Relaxed crystal structures

PbHgS (P21/m), relaxed in r2SCAN+rVV10:
{"group": "P2_1/m", "cell": {"a": 6.352, "b": 4.135, "c": 7.194, "beta": 113.7}, "sites": [["Hg", "2e", 0.1046, 0.25, 0.3968], ["Pb", "2e", 0.2363, 0.25, -0.0148], ["S", "2e", 0.5118, 0.25, 0.7773]]}

HgGeS (P21/m), relaxed in r2SCAN+rVV10:
{"group": "P2_1/m", "cell": {"a": 6.28, "b": 3.502, "c": 6.986, "beta": 108.81}, "sites": [["Hg", "2e", 0.0623, 0.25, 0.3477], ["Ge", "2e", 0.2739, 0.25, 0.0306], ["S", "2e", 0.4911, 0.25, 0.7796]]}

ZrTeS (P21/m), relaxed in r2SCAN+rVV10:
{"group": "P2_1/m", "cell": {"a": 6.628, "b": 3.841, "c": 6.678, "beta": 95.27}, "sites": [["Zr", "2e", 0.2636, 0.25, 0.9969], ["S", "2e", 0.6071, 0.25, 0.2072], ["Te", "2e", 0.8938, 0.25, 0.7254]]}

ZrTeS (C2/m), relaxed in r2SCAN+rVV10:
{"group": "C2/m", "cell": {"a": 14.087, "b": 3.844, "c": 6.616, "beta": 113.14}, "sites": [["Zr", "4i", 0.2499, 0, 0.2638], ["S", "4i", 0.3555, 0, 0.6781], ["Te", "4i", 0.108, 0, 0.8018]]}

HfTeS (C2/m), relaxed in r2SCAN+rVV10:
{"group": "I2/m", "cell": {"a": 12.941, "b": 3.785, "c": 19.738, "beta": 93.39}, "sites": [["Hf", "4i", 0.2484, 0, 0.1626], ["Hf", "4i", 0.2526, 0, 0.8291], ["Hf", "4i", 0.249, 0, 0.5132], ["Te", "4i", 0.1124, 0, 0.2727], ["Te", "4i", 0.3893, 0, 0.0545], ["Te", "4i", 0.3896, 0, 0.4042], ["S", "4i", 0.1456, 0, 0.9325], ["S", "4i", 0.3589, 0, 0.7256], ["S", "4i", 0.1393, 0, 0.6158]]}

HfTeS (P2/m), relaxed in r2SCAN+rVV10:
{"group": "P2/m", "cell": {"a": 12.995, "b": 3.803, "c": 14.178, "beta": 112.69}, "sites": [["Hf", "1a", 0, 0, 0], ["Hf", "1d", 0.5, 0, 0], ["Hf", "2n", 0.1314, 0.5, 0.2634], ["Hf", "2m", 0.2484, 0, 0.4988], ["Hf", "2n", 0.3839, 0.5, 0.7629], ["Te", "2m", 0.2199, 0, 0.1612], ["Te", "2n", 0.9121, 0.5, 0.101], ["Te", "2m", 0.4704, 0, 0.6585], ["Te", "2n", 0.1615, 0.5, 0.6034], ["S", "2n", 0.3132, 0.5, 0.418], ["S", "2m", 0.0669, 0, 0.3449], ["S", "2n", 0.5673, 0.5, 0.9161], ["S", "2m", 0.3188, 0, 0.8447]]}

HfTeS (P2/m), relaxed in r2SCAN+rVV10:
{"group": "P2/m", "cell": {"a": 14.051, "b": 3.804, "c": 15.162, "beta": 93.06}, "sites": [["Hf", "1a", 0, 0, 0], ["Hf", "1e", 0.5, 0.5, 0], ["Hf", "2n", 0.1028, 0.5, 0.2124], ["Hf", "2m", 0.1983, 0, 0.4007], ["Hf", "2n", 0.3049, 0.5, 0.6115], ["Hf", "2m", 0.4028, 0, 0.8005], ["Te", "2m", 0.9497, 0, 0.1828], ["Te", "2n", 0.1512, 0.5, 0.0292], ["Te", "2m", 0.1507, 0, 0.5843], ["Te", "2n", 0.3526, 0.5, 0.428], ["Te", "2n", 0.5585, 0.5, 0.8211], ["S", "2n", 0.0814, 0.5, 0.3767], ["S", "2m", 0.2196, 0, 0.2366], ["S", "2n", 0.2855, 0.5, 0.7774], ["S", "2m", 0.4214, 0, 0.6345], ["S", "2m", 0.3811, 0, 0.9646]]}

TaAsS (Immm), relaxed in r2SCAN+rVV10:
{"group": "Immm", "cell": {"a": 3.549, "b": 11.761, "c": 5.002}, "sites": [["Ta", "4h", 0, 0.1272, 0.5], ["As", "4j", 0.5, 0, 0.2429], ["S", "4g", 0, 0.2138, 0]]}
